Relaxed point defects in RbSn3As3 (Pnma)

Each is one defect in a periodic cell, named by the atoms that it adds and removes. Nearby atoms may have rearranged, and its site needn't be the most stable one. Unless it was free, the lattice is the bulk crystal's, which may come from another functional.

One Rb vacancy (As72Rb23Sn72, charge -1), relaxed in r2SCAN+rVV10:
167
Lattice="10.4027 -12.3266 0 10.4027 12.3266 0 0 0 19.6169" pbc="T T T"
Rb 12.587 -7.362 0.785
Rb 12.606 -3.115 0.798
Rb 12.611 1.029 0.8
Rb 12.606 5.176 0.797
Rb 12.584 9.42 0.782
As 6.446 -7.188 1.425
As 6.444 -3.071 1.416
As 16.849 -3.09 1.425
As 6.452 1.024 1.402
As 16.841 1.024 1.424
As 6.443 5.12 1.415
As 10.117 -9.264 2.404
As 10.121 -5.155 2.413
Sn 15.368 -5.157 2.433
Sn 4.965 -5.122 2.43
Sn 4.935 -0.993 2.416
As 10.118 -1.034 2.41
Sn 15.367 -1.038 2.44
Sn 4.935 3.04 2.418
As 10.118 3.083 2.409
Sn 15.368 3.083 2.44
As 10.121 7.204 2.411
As 10.116 11.315 2.405
Sn 8.529 -7.217 2.984
Sn 8.521 -3.095 2.971
Sn 8.517 1.025 2.973
Sn 18.926 1.026 2.979
Sn 8.521 5.145 2.969
Sn 8.53 9.268 2.983
As 2.744 1.028 4.217
As 13.145 -7.19 4.272
As 2.739 -3.079 4.27
As 13.141 -3.082 4.278
As 13.138 1.029 4.278
As 13.14 5.14 4.278
Sn 11.47 -9.256 4.703
Sn 11.464 -5.141 4.723
Sn 1.065 -1.013 4.704
Sn 11.458 -1.028 4.722
Sn 11.458 3.086 4.722
Sn 11.462 7.199 4.722
Sn 6.256 -5.134 5.076
Sn 6.258 -1.028 5.067
Sn 16.656 -1.032 5.086
Sn 6.259 3.076 5.068
Sn 16.656 3.081 5.086
Sn 6.256 7.182 5.078
As 7.927 -7.187 5.538
As 7.941 -3.083 5.531
As 7.944 1.024 5.533
As 18.331 1.025 5.535
As 7.941 5.133 5.53
As 7.928 9.238 5.538
Sn 13.727 -7.2 6.831
Sn 3.323 -3.07 6.828
Sn 13.727 -3.086 6.836
Sn 3.315 1.027 6.789
Sn 13.726 1.029 6.835
Sn 13.726 5.144 6.835
Sn 10.178 -9.25 7.35
As 4.918 -5.128 7.397
Sn 10.173 -5.137 7.365
As 15.321 -5.142 7.398
As 4.92 -1.019 7.391
Sn 10.172 -1.026 7.366
As 15.318 -1.028 7.404
As 4.919 3.073 7.391
Sn 10.172 3.087 7.365
As 15.317 3.085 7.403
Sn 10.172 7.198 7.365
Sn 10.175 11.308 7.351
As 11.648 -7.194 8.387
As 11.649 -3.081 8.393
As 1.255 1.029 8.379
As 11.648 1.031 8.393
As 11.649 5.143 8.393
As 11.648 9.254 8.388
Rb 7.415 -7.19 9.011
Rb 7.408 -3.079 9.01
Rb 17.818 -3.079 9.011
Rb 7.407 1.028 9.009
Rb 17.825 1.029 9.009
Rb 7.407 5.137 9.01
Rb 13.389 -5.146 10.597
Rb 2.984 -1.018 10.595
Rb 13.393 -1.03 10.597
Rb 2.984 3.072 10.597
Rb 13.393 3.084 10.596
Rb 13.388 7.2 10.596
As 9.142 -9.245 11.225
As 9.15 -5.141 11.227
As 9.156 -1.031 11.222
As 19.546 -1.028 11.226
As 9.156 3.081 11.222
As 9.15 7.192 11.227
As 5.481 -3.079 12.229
Sn 10.631 -3.088 12.25
As 15.878 -3.084 12.229
As 5.487 1.028 12.213
Sn 10.631 1.025 12.249
As 15.874 1.028 12.217
As 5.48 5.134 12.229
Sn 10.63 5.139 12.25
As 15.878 5.139 12.227
Sn 10.619 -11.298 12.255
Sn 10.628 -7.198 12.253
Sn 10.625 9.25 12.253
Sn 7.076 -5.136 12.79
Sn 7.081 -1.027 12.785
Sn 17.473 -1.025 12.79
Sn 7.08 3.08 12.785
Sn 17.473 3.08 12.79
Sn 7.076 7.19 12.791
As 12.859 -9.247 14.098
As 12.861 -5.14 14.092
As 2.458 -1.018 14.096
As 12.866 -1.026 14.09
As 12.866 3.088 14.09
As 12.864 7.2 14.09
Sn 14.539 -7.197 14.548
Sn 4.138 -3.067 14.549
Sn 14.54 -3.087 14.546
Sn 4.146 1.031 14.532
Sn 14.545 1.031 14.538
Sn 14.543 5.148 14.546
Sn 9.345 -7.197 14.897
Sn 9.345 -3.087 14.894
Sn 9.342 1.027 14.893
Sn 19.752 1.027 14.901
Sn 9.344 5.141 14.894
Sn 9.343 9.252 14.898
As 7.666 -5.14 15.348
As 7.667 -1.031 15.343
As 18.062 -1.025 15.345
As 7.667 3.085 15.343
As 18.063 3.08 15.344
As 7.665 7.194 15.348
Sn 12.277 -1.03 16.648
Sn 12.277 3.089 16.647
Sn 12.277 7.207 16.649
Sn 12.29 -9.262 16.672
Sn 12.275 -5.147 16.652
Sn 1.891 -1.006 16.669
As 10.68 -11.298 17.205
As 10.681 -7.195 17.21
As 10.682 -3.083 17.209
Sn 15.824 -3.093 17.198
Sn 5.419 -3.042 17.197
Sn 5.445 1.032 17.17
As 10.684 1.03 17.207
Sn 15.832 1.032 17.187
Sn 5.414 5.104 17.197
As 10.683 5.145 17.208
Sn 15.825 5.155 17.198
As 10.682 9.256 17.209
As 14.344 -5.157 18.217
As 3.966 -0.978 18.225
As 14.35 -1.028 18.211
As 3.964 3.039 18.225
As 14.349 3.089 18.212
As 14.345 7.219 18.215
Rb 8.22 -9.257 18.849
Rb 8.189 -5.138 18.835
Rb 8.188 -1.031 18.83
Rb 18.62 -1.019 18.849
Rb 8.187 3.083 18.83
Rb 8.188 7.19 18.834
